Relaxed crystal structures

NiSb (P63/mmc), relaxed in r2SCAN+rVV10:
{"group": "P6_3/mmc", "cell": {"a": 3.916, "c": 5.096}, "sites": [["Ni", "2a", 0, 0, 0], ["Sb", "2c", "1/3", "2/3", 0.25]]}

MnSb (P63/mmc), relaxed in r2SCAN+rVV10:
{"group": "P6_3/mmc", "cell": {"a": 4.125, "c": 5.749}, "sites": [["Mn", "2a", 0, 0, 0], ["Sb", "2c", "1/3", "2/3", 0.25]]}
